Relaxed crystal structures

Y6OsI10 (P-1), relaxed in r2SCAN+rVV10:
{"group": "P-1", "cell": {"a": 7.632, "b": 9.481, "c": 9.676, "alpha": 107.84, "beta": 97.28, "gamma": 105.02}, "sites": [["Y", "2i", 0.0283, 0.7259, 0.9195], ["Y", "2i", 0.1155, 0.0409, 0.7504], ["Y", "2i", 0.3637, 0.1327, 0.1723], ["Os", "1a", 0, 0, 0], ["I", "2i", 0.0882, 0.3719, 0.8185], ["I", "2i", 0.2034, 0.7301, 0.6438], ["I", "2i", 0.2722, 0.0919, 0.4676], ["I", "2i", 0.3593, 0.4622, 0.2773], ["I", "2i", 0.4479, 0.8105, 0.0917]]}

Y6PtI10 (P-1), relaxed in r2SCAN+rVV10:
{"group": "P-1", "cell": {"a": 7.602, "b": 9.576, "c": 9.594, "alpha": 107.6, "beta": 97.14, "gamma": 105.14}, "sites": [["Y", "2i", 0.0272, 0.7081, 0.9114], ["Y", "2i", 0.1152, 0.039, 0.7539], ["Y", "2i", 0.3565, 0.1293, 0.169], ["Pt", "1a", 0, 0, 0], ["I", "2i", 0.0882, 0.3733, 0.8149], ["I", "2i", 0.2117, 0.732, 0.6416], ["I", "2i", 0.2698, 0.0903, 0.4679], ["I", "2i", 0.3657, 0.4629, 0.2773], ["I", "2i", 0.4512, 0.8119, 0.0941]]}

Y6NiI10 (P-1), relaxed in r2SCAN+rVV10:
{"group": "P-1", "cell": {"a": 7.572, "b": 9.507, "c": 9.516, "alpha": 107.5, "beta": 97.11, "gamma": 105.08}, "sites": [["Y", "2i", 0.0284, 0.7153, 0.9142], ["Y", "2i", 0.1125, 0.0387, 0.7597], ["Y", "2i", 0.3474, 0.1246, 0.1645], ["Ni", "1a", 0, 0, 0], ["I", "2i", 0.0875, 0.3737, 0.8141], ["I", "2i", 0.2159, 0.7342, 0.6439], ["I", "2i", 0.2687, 0.0908, 0.4682], ["I", "2i", 0.363, 0.4611, 0.2773], ["I", "2i", 0.4516, 0.8101, 0.0949]]}

Sr6NiI10 (P-1), relaxed in r2SCAN:
{"group": "P-1", "cell": {"a": 8.209, "b": 10.395, "c": 10.356, "alpha": 109.12, "beta": 97.05, "gamma": 106.29}, "sites": [["Sr", "2i", 0.026, 0.6765, 0.8952], ["Sr", "2i", 0.1358, 0.0495, 0.7377], ["Sr", "2i", 0.396, 0.15, 0.1957], ["Ni", "1a", 0, 0, 0], ["I", "2i", 0.0863, 0.3629, 0.8248], ["I", "2i", 0.1899, 0.7352, 0.6401], ["I", "2i", 0.2602, 0.0874, 0.4575], ["I", "2i", 0.3682, 0.4613, 0.2744], ["I", "2i", 0.4479, 0.8241, 0.0835]]}

La6PtI10 (P-1), relaxed in r2SCAN+rVV10:
{"group": "P-1", "cell": {"a": 8.003, "b": 10.041, "c": 10.013, "alpha": 108.88, "beta": 97.39, "gamma": 106.22}, "sites": [["La", "2i", 0.0231, 0.6996, 0.9055], ["La", "2i", 0.1187, 0.0374, 0.75], ["La", "2i", 0.3665, 0.1377, 0.1776], ["Pt", "1a", 0, 0, 0], ["I", "2i", 0.0879, 0.3684, 0.8139], ["I", "2i", 0.1993, 0.7236, 0.6334], ["I", "2i", 0.2763, 0.0846, 0.4667], ["I", "2i", 0.3802, 0.4748, 0.2773], ["I", "2i", 0.4478, 0.8136, 0.0911]]}

Lu6PtI10 (P-1), relaxed in r2SCAN+rVV10:
{"group": "P-1", "cell": {"a": 7.485, "b": 9.422, "c": 9.439, "alpha": 107.38, "beta": 97.03, "gamma": 104.94}, "sites": [["Lu", "2i", 0.0266, 0.7116, 0.9126], ["Lu", "2i", 0.1131, 0.0388, 0.7564], ["Lu", "2i", 0.3511, 0.1268, 0.166], ["Pt", "1a", 0, 0, 0], ["I", "2i", 0.0881, 0.3759, 0.8163], ["I", "2i", 0.2173, 0.735, 0.6447], ["I", "2i", 0.2665, 0.0906, 0.4688], ["I", "2i", 0.3628, 0.4604, 0.2773], ["I", "2i", 0.4518, 0.8126, 0.0946]]}

Ac6PtI10 (P-1), relaxed in r2SCAN+rVV10:
{"group": "P-1", "cell": {"a": 8.39, "b": 10.436, "c": 10.299, "alpha": 111.15, "beta": 97.56, "gamma": 107.14}, "sites": [["Ac", "2i", 0.0151, 0.6942, 0.8961], ["Ac", "2i", 0.1187, 0.0348, 0.7505], ["Ac", "2i", 0.3669, 0.146, 0.1876], ["Pt", "1a", 0, 0, 0], ["I", "2i", 0.0942, 0.3701, 0.8209], ["I", "2i", 0.1954, 0.717, 0.6257], ["I", "2i", 0.2777, 0.0687, 0.4653], ["I", "2i", 0.397, 0.4901, 0.2792], ["I", "2i", 0.4448, 0.8188, 0.085]]}

Ca6PtI10 (P-3m1), relaxed in r2SCAN:
{"group": "P-3m1", "cell": {"a": 4.452, "c": 39.733}, "sites": [["Pt", "1a", 0, 0, 0], ["Ca", "2d", "1/3", "2/3", 0.0397], ["Ca", "2c", 0, 0, 0.2235], ["Ca", "2c", 0, 0, 0.4078], ["I", "2d", "1/3", "2/3", 0.9158], ["I", "2d", "1/3", "2/3", 0.1784], ["I", "2d", "1/3", "2/3", 0.7314], ["I", "2d", "1/3", "2/3", 0.3627], ["I", "2d", "1/3", "2/3", 0.547]]}

Y6PtI10 (P-1), no spin, relaxed in r2SCAN+rVV10:
{"group": "P-1", "cell": {"a": 9.728, "b": 10.523, "c": 13.623, "alpha": 75.72, "beta": 82.05, "gamma": 68.58}, "sites": [["Pt", "2i", 0.7281, 0.1664, 0.7904], ["Y", "2i", 0.6507, 0.2943, 0.9501], ["Y", "2i", 0.8083, 0.0358, 0.6283], ["Y", "2i", 0.9624, 0.2586, 0.7431], ["Y", "2i", 0.4889, 0.0855, 0.8229], ["Y", "2i", 0.5665, 0.4108, 0.6681], ["Y", "2i", 0.8893, 0.9185, 0.9043], ["I", "2i", 0.9292, 0.3711, 0.9426], ["I", "2i", 0.5448, 0.9324, 0.6549], ["I", "2i", 0.3648, 0.2074, 0.0238], ["I", "2i", 0.097, 0.1094, 0.5638], ["I", "2i", 0.4449, 0.5806, 0.8461], ["I", "2i", 0.0034, 0.7498, 0.745], ["I", "2i", 0.6329, 0.3032, 0.4689], ["I", "2i", 0.8114, 0.536, 0.6112], ["I", "2i", 0.194, 0.9805, 0.8818], ["I", "2i", 0.2598, 0.3469, 0.7067]]}

Y6PdI10 (P-1), relaxed in r2SCAN+rVV10:
{"group": "P-1", "cell": {"a": 7.594, "b": 9.569, "c": 9.585, "alpha": 107.58, "beta": 97.12, "gamma": 105.12}, "sites": [["Y", "2i", 0.0274, 0.7074, 0.9112], ["Y", "2i", 0.1155, 0.039, 0.7536], ["Y", "2i", 0.3571, 0.1296, 0.1694], ["Pd", "1a", 0, 0, 0], ["I", "2i", 0.0882, 0.3737, 0.8146], ["I", "2i", 0.2124, 0.732, 0.6414], ["I", "2i", 0.2698, 0.0901, 0.4685], ["I", "2i", 0.3659, 0.4631, 0.2772], ["I", "2i", 0.4508, 0.8118, 0.0942]]}

Y6RuI10 (P-1), relaxed in r2SCAN+rVV10:
{"group": "P-1", "cell": {"a": 7.628, "b": 9.462, "c": 9.67, "alpha": 107.82, "beta": 97.27, "gamma": 104.98}, "sites": [["Y", "2i", 0.0284, 0.7283, 0.9204], ["Y", "2i", 0.1155, 0.0412, 0.7505], ["Y", "2i", 0.3634, 0.1327, 0.1723], ["Ru", "1a", 0, 0, 0], ["I", "2i", 0.0881, 0.3725, 0.8186], ["I", "2i", 0.2043, 0.7303, 0.6444], ["I", "2i", 0.2721, 0.0919, 0.4682], ["I", "2i", 0.3585, 0.4623, 0.2774], ["I", "2i", 0.4475, 0.8102, 0.0917]]}
